Relaxed point defects in Ti2NbPd (Fm-3m)

Each is one defect in a periodic cell, named by the atoms that it adds and removes. Nearby atoms may have rearranged, and its site needn't be the most stable one. Unless it was free, the lattice is the bulk crystal's, which may come from another functional.

One Ti vacancy (Nb16Pd16Ti31), relaxed in r2SCAN:
63
Lattice="-6.3487 6.3487 -6.3487 6.3487 6.3487 -6.3487 6.3487 -6.3487 -6.3487" pbc="T T T"
Ti 4.756 4.767 -17.444
Pd 3.169 3.173 -15.863
Nb 6.343 3.176 -15.866
Nb 3.187 6.37 -15.866
Pd 6.325 6.34 -15.849
Ti 1.59 1.584 -14.271
Ti 4.75 4.764 -14.273
Ti 7.921 4.767 -14.28
Ti 1.594 7.938 -14.284
Nb 0.008 0.031 -12.667
Pd 9.524 0.004 -12.693
Nb 3.144 3.166 -12.667
Pd 6.34 3.173 -12.692
Nb -0.006 6.336 -12.676
Pd 3.17 6.348 -12.693
Pd 0.001 9.532 -12.692
Ti 1.59 -1.574 -11.113
Ti -1.583 1.618 -11.079
Nb 1.551 1.623 -11.074
Ti 4.748 1.584 -11.113
Ti 7.934 1.59 -11.107
Ti -1.565 4.74 -11.087
Ti 1.556 4.757 -11.079
Ti 4.756 4.766 -11.096
Ti -1.588 7.929 -11.108
Ti 1.584 7.938 -11.107
Pd 3.169 -3.165 -9.524
Nb 6.343 -3.169 -9.521
Nb 3.144 0.031 -9.531
Pd 6.34 0.005 -9.524
Pd -3.17 3.173 -9.524
Pd 3.182 3.197 -9.5
Nb 6.347 3.18 -9.517
Nb -3.15 6.325 -9.525
Pd 0.001 6.344 -9.524
Nb 3.153 6.336 -9.517
Ti -1.565 1.61 -7.958
Ti -1.547 4.721 -7.976
Ti 1.564 4.74 -7.958
Ti 4.756 -4.747 -7.931
Ti 4.75 -1.576 -7.933
Ti 7.921 -1.582 -7.931
Ti 1.556 1.618 -7.94
Ti 4.756 1.602 -7.931
Ti -4.748 4.755 -7.942
Ti 4.759 4.773 -7.924
Ti -1.581 7.922 -7.942
Ti 1.585 7.929 -7.935
Pd 6.325 -3.151 -6.357
Nb -0.006 0.021 -6.362
Nb -3.15 3.172 -6.373
Pd 0.001 3.173 -6.353
Nb 3.153 3.18 -6.362
Pd -3.155 6.329 -6.368
Nb 0.002 6.325 -6.373
Nb 3.187 -3.169 -6.328
Pd 3.17 0.004 -6.35
Ti 1.594 -1.586 -4.759
Ti -1.588 1.59 -4.768
Ti 1.584 1.59 -4.76
Ti -1.581 4.755 -4.776
Ti 1.585 4.762 -4.768
Pd 0.001 0.005 -3.165

One Nb vacancy (Nb15Pd16Ti32), relaxed in r2SCAN:
63
Lattice="-6.3487 6.3487 -6.3487 6.3487 6.3487 -6.3487 6.3487 -6.3487 -6.3487" pbc="T T T"
Ti 4.762 4.762 -14.292
Nb 3.151 3.151 -12.697
Pd 6.349 3.174 -12.697
Pd 3.174 6.349 -12.697
Ti 1.56 1.56 -11.138
Ti 4.754 1.587 -11.111
Ti 7.943 1.587 -11.111
Ti 1.587 4.754 -11.111
Ti 4.762 4.762 -11.103
Ti 1.587 7.943 -11.111
Pd 0 0 -9.529
Nb 3.151 0 -9.547
Pd 6.349 0 -9.523
Nb 9.547 0 -9.547
Nb 0 3.151 -9.547
Pd 3.174 3.174 -9.523
Nb 6.349 3.198 -9.499
Pd 0 6.349 -9.523
Nb 3.198 6.349 -9.499
Nb 0 9.547 -9.547
Ti 1.587 -1.587 -7.943
Ti 4.762 -1.594 -7.936
Ti 7.936 -1.594 -7.936
Ti -1.587 1.587 -7.943
Ti 1.587 1.587 -7.943
Ti 4.762 1.594 -7.936
Ti 7.936 1.594 -7.936
Ti -1.594 4.762 -7.936
Ti 1.594 4.762 -7.936
Ti 4.789 4.789 -7.909
Ti -1.594 7.936 -7.936
Ti 1.594 7.936 -7.936
Nb 3.198 -3.198 -6.349
Pd 6.349 -3.18 -6.349
Nb 0 0 -6.349
Pd 3.174 0 -6.349
Nb 6.349 0 -6.349
Nb -3.198 3.198 -6.349
Pd 0 3.174 -6.349
Nb 3.198 3.198 -6.349
Pd 6.349 3.18 -6.349
Pd -3.18 6.349 -6.349
Nb 0 6.349 -6.349
Pd 3.18 6.349 -6.349
Ti 4.789 -4.789 -4.789
Ti 1.587 -1.587 -4.754
Ti 4.762 -1.594 -4.762
Ti -1.587 1.587 -4.754
Ti 1.587 1.587 -4.754
Ti 4.762 1.594 -4.762
Ti -4.789 4.789 -4.789
Ti -1.594 4.762 -4.762
Ti 1.594 4.762 -4.762
Ti 4.789 4.789 -4.789
Pd 3.174 -3.174 -3.174
Pd 0 0 -3.168
Nb 3.151 0 -3.151
Pd -3.174 3.174 -3.174
Nb 0 3.151 -3.151
Pd 3.174 3.174 -3.174
Ti 1.56 -1.56 -1.56
Ti -1.56 1.56 -1.56
Ti 1.56 1.56 -1.56

One Pd vacancy (Nb16Pd15Ti32), relaxed in r2SCAN:
63
Lattice="-6.3487 6.3487 -6.3487 6.3487 6.3487 -6.3487 6.3487 -6.3487 -6.3487" pbc="T T T"
Ti 1.589 1.589 -14.28
Ti 4.76 1.589 -14.28
Ti 1.589 4.76 -14.28
Ti 4.76 4.76 -14.28
Nb 3.174 3.174 -12.69
Pd 6.348 3.174 -12.697
Pd 3.174 6.348 -12.697
Ti 1.589 -1.583 -11.109
Ti 4.76 -1.583 -11.109
Ti -1.583 1.589 -11.109
Ti 1.594 1.594 -11.104
Ti 4.755 1.594 -11.104
Ti 7.932 1.589 -11.109
Ti -1.583 4.76 -11.109
Ti 1.594 4.755 -11.104
Ti 4.755 4.755 -11.104
Ti 7.932 4.76 -11.109
Ti 1.589 7.932 -11.109
Ti 4.76 7.932 -11.109
Pd 0 0 -9.523
Nb 3.174 0.007 -9.523
Pd 6.348 0 -9.523
Nb 9.523 0 -9.523
Nb 0.007 3.174 -9.523
Nb 6.342 3.174 -9.523
Pd 0 6.348 -9.523
Nb 3.174 6.342 -9.523
Nb 0 9.523 -9.523
Ti 1.589 -1.583 -7.938
Ti 4.76 -1.583 -7.938
Ti -1.583 1.589 -7.938
Ti 1.594 1.594 -7.943
Ti 4.755 1.594 -7.943
Ti 7.932 1.589 -7.938
Ti -1.583 4.76 -7.938
Ti 1.594 4.755 -7.943
Ti 4.755 4.755 -7.943
Ti 7.932 4.76 -7.938
Ti 1.589 7.932 -7.938
Ti 4.76 7.932 -7.938
Nb 3.174 3.174 -6.356
Nb 3.174 -3.174 -6.349
Pd 6.349 -3.174 -6.348
Nb 0 0 -6.349
Pd 3.174 0 -6.349
Nb 6.349 0 -6.349
Nb -3.174 3.174 -6.349
Pd 0 3.174 -6.349
Pd 6.348 3.174 -6.349
Pd -3.174 6.349 -6.348
Nb 0 6.349 -6.349
Pd 3.174 6.348 -6.349
Ti 1.589 1.589 -4.766
Ti 4.76 1.589 -4.766
Ti 1.589 4.76 -4.766
Ti 4.76 4.76 -4.766
Pd 3.174 -3.174 -3.174
Pd 0 0 -3.174
Nb 3.174 0 -3.174
Pd -3.174 3.174 -3.174
Nb 0 3.174 -3.174
Pd 3.174 3.174 -3.174
Nb 0 0 0
